Relaxed structures from a DFT study of interstitial F in amorphous In-Ga-Zn oxide (In:Ga:Zn = 3:2:1)

They can include metastable forms and reference structures, such as a clean host or a free molecule. Learned potentials proposed many of the starting structures, and made any amorphous part.

A periodic cell (FGa24In36O102Zn12, charge -1), relaxed in r2SCAN:
175
Lattice="12.9798 0 0 0 12.9798 0 0 0 12.9798" pbc="T T T"
O 2.333 3.274 0.047
O 1.862 6.771 0.08
O 3.652 11.199 0.133
O 4.473 4.992 0.303
Ga 10.105 1.097 0.488
In 8.084 3.292 0.545
In 8.214 7.586 0.532
O 0.457 9.238 0.558
In 10.935 5.063 0.703
O 8.222 1.127 0.781
In 4.551 2.946 0.755
O 4.266 8.563 0.851
O 8.912 5.46 1.091
Zn 4.043 12.977 1.076
O 10.187 2.865 1.238
Ga 0.915 3.72 1.174
O 12.006 6.867 1.213
In 9.868 10.869 1.34
O 11.079 12.737 1.283
In 0.228 0.478 1.469
Ga 5.713 5.785 1.523
Zn 2.85 7.475 1.595
Ga 4.622 10.166 1.649
O 0.758 11.465 1.84
O 9.359 8.714 1.856
O 6.723 4.146 2.033
O 2.416 0.474 2.091
O 5.412 1.5 2.131
O 5.354 11.866 2.06
In 7.091 0.171 2.292
O 0.24 2.406 2.291
O 1.551 4.959 2.466
O 4.263 6.34 2.626
O 6.935 6.816 2.63
In 0.034 9.495 2.629
O 8.389 11.563 2.656
O 3.945 3.49 2.75
O 11.466 4.811 2.885
O 3.171 10.417 2.92
O 11.131 10.409 2.939
In 0.026 6.296 3.036
O 1.529 7.894 2.972
In 11.334 2.765 3.157
In 8.22 5.222 3.23
O 5.78 9.562 3.158
Ga 3.18 5.019 3.366
Ga 1.764 11.889 3.436
In 3.35 1.661 3.521
Zn 6.124 2.856 3.55
Ga 10.078 8.224 3.523
O 0.168 0.087 3.936
O 10.438 0.933 3.851
O 11.908 7.999 3.874
In 5.591 7.649 3.965
O 7.472 1.343 4.136
In 7.571 10.254 4.068
In 4.615 11.38 4.164
In 11.313 12.014 4.184
O 9.348 3.645 4.333
O 9.498 6.539 4.255
O 0.89 10.462 4.363
In 2.448 9.068 4.626
O 3.037 12.767 4.592
Ga 9.121 1.793 4.755
Zn 10.897 5.227 4.84
O 9.142 9.187 4.811
O 6.668 4.348 4.869
O 3.837 7.567 4.932
O 6.458 11.83 4.876
O 4.876 1.896 4.984
O 1.95 2.399 5.007
Ga 0.436 1.38 5.212
O 3.182 4.876 5.214
O 12.897 5.649 5.18
O 12.162 2.727 5.304
Zn 12.638 7.586 5.725
O 6.546 8.459 5.68
O 3.885 10.275 5.768
In 6.373 0.581 6.004
In 1.2 4.176 6.032
Zn 8.422 7.813 6.082
In 4.998 3.719 6.161
O 1.449 8.051 6.234
O 11.135 11.465 6.172
Zn 3.071 1.105 6.31
In 8.276 4.127 6.372
O 9.389 1.955 6.582
In 3.377 6.615 6.66
O 10.435 4.756 6.764
O 1.015 0.605 6.852
O 7.927 6.133 6.912
O 11.077 7.773 6.859
O 6.651 2.42 6.957
O 4.503 0.01 7.231
Ga 5.772 8.719 7.337
Ga 4.236 11.157 7.319
O 7.85 12.549 7.253
O 3.6 2.738 7.385
In 11.267 2.867 7.386
In 12.551 12.201 7.545
O 5.048 5.324 7.605
Zn 1.493 9.311 7.634
In 10.635 9.761 7.596
O 2.039 5.401 7.662
O 8.564 9.304 7.653
O 0.383 3.145 7.794
O 4.029 8.226 7.846
Ga 9.483 0.299 7.891
Ga 10.813 6.241 7.852
O 5.9 10.498 7.871
O 11.303 0.836 8.112
O 12.739 10.198 8.148
Ga 7.78 10.959 8.249
Ga 6.706 5.889 8.335
O 2.69 10.74 8.252
O 7.894 4.03 8.526
Ga 7.18 2.326 8.723
O 6.521 7.738 8.707
O 9.782 11.544 8.695
Ga 0.893 1.66 8.781
Zn 4.278 1.037 8.936
In 3.024 4.002 8.943
O 12.145 5.753 8.995
Zn 0.938 6.365 9.034
O 9.622 6.64 9.228
O 8.628 1.287 9.258
O 1.488 8.171 9.304
O 0.699 12.78 9.362
O 10.7 3.347 9.531
O 2.595 1.908 9.58
In 8.273 8.31 9.673
Ga 2.144 11.679 9.729
O 5.843 1.716 9.761
O 10.677 9.036 9.75
In 3.484 8.438 9.863
O 7.791 10.355 10.083
In 9.051 4.838 10.207
O 7.135 5.769 10.216
In 12.805 9.512 10.237
O 1.441 4.914 10.341
O 3.697 12.466 10.274
O 0.167 2.138 10.513
Ga 9.736 2.054 10.494
Zn 10.061 10.905 10.617
O 4.059 4.192 10.676
In 12.404 4.234 10.672
Ga 10.704 7.287 10.811
O 1.722 10.332 10.912
O 4.758 9.621 10.98
In 12.359 0.237 11.201
O 4.242 7.002 11.208
O 11.922 11.204 11.155
O 12.441 7.722 11.3
O 8.814 3.256 11.536
In 5.748 5.044 11.494
O 10.72 5.472 11.487
Ga 4.577 11.387 11.483
O 10.337 0.758 11.593
Zn 5.976 1.237 11.619
In 2.255 1.677 11.643
O 9.08 7.803 11.603
Ga 7.419 10.749 11.88
O 6.207 12.174 11.866
In 2.756 5.317 11.951
Ga 5.273 8.218 12.302
O 6.266 3.086 12.416
O 9.152 11.029 12.399
O 1.168 12.975 12.399
O 4.142 1.224 12.512
O 6.799 9.267 12.8
F 12.276 1.677 12.94
O 12.76 4.397 12.877
O 6.391 6.652 12.931
In 1.558 10.897 12.938
Ga 0.195 7.509 12.961

A periodic cell (FGa24In36O102Zn12, charge -1), relaxed in HSE06:
175
Lattice="12.9798 0 0 0 12.9798 0 0 0 12.9798" pbc="T T T"
O 2.321 3.279 0.036
O 1.864 6.775 0.062
O 3.64 11.211 0.146
O 4.476 4.987 0.305
Ga 10.099 1.108 0.478
In 8.086 3.301 0.533
In 8.23 7.584 0.496
O 0.468 9.249 0.573
In 10.939 5.065 0.704
O 8.218 1.143 0.775
In 4.562 2.951 0.761
O 4.269 8.581 0.864
Zn 4.037 0.005 1.095
O 8.921 5.465 1.088
O 10.179 2.867 1.236
Ga 0.904 3.718 1.172
O 12.024 6.854 1.202
In 9.867 10.887 1.335
O 11.071 12.749 1.262
In 0.219 0.479 1.471
Ga 5.715 5.78 1.54
Zn 2.847 7.472 1.593
Ga 4.6 10.179 1.671
O 9.366 8.707 1.825
O 0.758 11.483 1.837
O 6.738 4.139 2.036
O 2.413 0.485 2.11
O 5.418 1.505 2.126
O 5.349 11.867 2.082
In 7.085 0.184 2.268
O 0.227 2.398 2.282
O 1.547 4.958 2.459
O 4.25 6.331 2.623
In 0.025 9.504 2.63
O 8.357 11.565 2.608
O 3.931 3.478 2.744
O 6.909 6.786 2.683
O 11.493 4.795 2.869
O 3.167 10.427 2.94
O 11.134 10.446 2.925
In 0.028 6.3 3.026
O 1.516 7.902 2.97
In 11.329 2.758 3.147
In 8.223 5.213 3.224
O 5.769 9.558 3.173
Ga 3.175 5.01 3.362
Ga 1.764 11.899 3.437
In 3.343 1.667 3.536
Ga 10.056 8.196 3.497
Zn 6.138 2.84 3.559
O 11.891 8.003 3.849
O 10.449 0.924 3.864
O 0.175 0.091 3.954
In 5.572 7.654 3.981
In 7.56 10.275 4.019
O 7.479 1.314 4.133
O 9.515 6.513 4.221
In 4.605 11.377 4.186
In 11.342 12.013 4.201
O 9.358 3.636 4.306
O 0.887 10.463 4.343
In 2.429 9.068 4.636
O 3.041 12.772 4.592
Ga 9.123 1.793 4.744
Zn 10.911 5.21 4.824
O 9.082 9.161 4.753
O 6.695 4.304 4.893
O 3.812 7.565 4.929
O 6.447 11.807 4.894
O 4.874 1.893 4.988
O 1.949 2.405 5.022
Ga 0.436 1.388 5.225
O 3.186 4.868 5.21
O 12.913 5.65 5.166
O 12.155 2.723 5.296
Zn 12.634 7.593 5.704
O 6.507 8.404 5.712
O 3.857 10.281 5.775
In 6.374 0.568 6
In 1.213 4.191 6.031
Zn 8.393 7.827 6.083
In 5.019 3.698 6.18
O 1.434 8.076 6.241
O 11.175 11.434 6.171
Zn 3.076 1.106 6.316
In 8.299 4.123 6.372
O 9.374 1.987 6.568
In 3.414 6.598 6.657
O 10.458 4.758 6.759
O 1.004 0.604 6.858
O 7.962 6.123 6.913
O 11.092 7.781 6.869
O 6.632 2.382 6.971
O 7.855 12.549 7.247
O 4.498 12.978 7.237
Ga 4.235 11.147 7.328
O 3.614 2.74 7.41
In 11.271 2.867 7.369
Ga 5.78 8.702 7.371
O 5.087 5.338 7.559
O 8.583 9.316 7.638
In 10.653 9.762 7.609
In 12.549 12.205 7.554
O 2.064 5.404 7.663
Zn 1.491 9.302 7.669
O 0.387 3.141 7.775
Ga 10.821 6.244 7.849
Ga 9.476 0.303 7.893
O 4.048 8.19 7.871
O 5.903 10.487 7.87
O 11.29 0.839 8.064
O 12.74 10.212 8.178
Ga 7.788 10.958 8.234
Ga 6.733 5.883 8.326
O 2.703 10.73 8.277
O 7.905 4.015 8.507
Ga 7.182 2.32 8.722
O 6.568 7.729 8.72
O 9.786 11.549 8.681
Ga 0.887 1.664 8.785
Zn 4.281 1.041 8.942
In 2.998 3.99 8.955
O 12.146 5.78 9.011
Zn 0.95 6.365 9.038
O 9.627 6.631 9.224
O 8.635 1.293 9.257
O 1.507 8.17 9.338
O 0.697 12.788 9.359
O 10.704 3.352 9.522
O 2.584 1.914 9.598
In 8.316 8.33 9.657
O 10.667 9.037 9.743
Ga 2.136 11.681 9.735
O 5.852 1.71 9.766
In 3.5 8.411 9.873
O 7.801 10.361 10.069
In 9.05 4.836 10.197
O 7.125 5.716 10.206
O 1.433 4.906 10.348
In 12.788 9.535 10.255
O 3.679 12.471 10.294
O 0.148 2.139 10.501
Ga 9.739 2.068 10.487
Zn 10.05 10.923 10.612
O 4.053 4.236 10.658
In 12.399 4.235 10.674
Ga 10.715 7.27 10.8
O 1.679 10.366 10.931
O 4.722 9.623 10.995
O 11.905 11.23 11.141
In 12.363 0.247 11.207
O 4.263 7.007 11.227
O 12.425 7.759 11.315
O 8.817 3.266 11.528
In 5.738 5.058 11.504
O 10.723 5.466 11.481
Ga 4.56 11.387 11.493
O 10.348 0.783 11.587
Zn 5.967 1.244 11.623
O 9.087 7.787 11.58
In 2.256 1.673 11.655
Ga 7.415 10.745 11.866
O 6.197 12.158 11.866
In 2.751 5.304 11.959
Ga 5.272 8.224 12.319
O 1.164 0.01 12.404
O 6.266 3.101 12.421
O 9.141 11.025 12.401
O 4.137 1.239 12.529
O 6.814 9.247 12.762
F 12.282 1.678 12.94
O 12.745 4.384 12.876
In 1.555 10.911 12.949
O 6.397 6.649 12.959
Ga 0.202 7.527 12.962
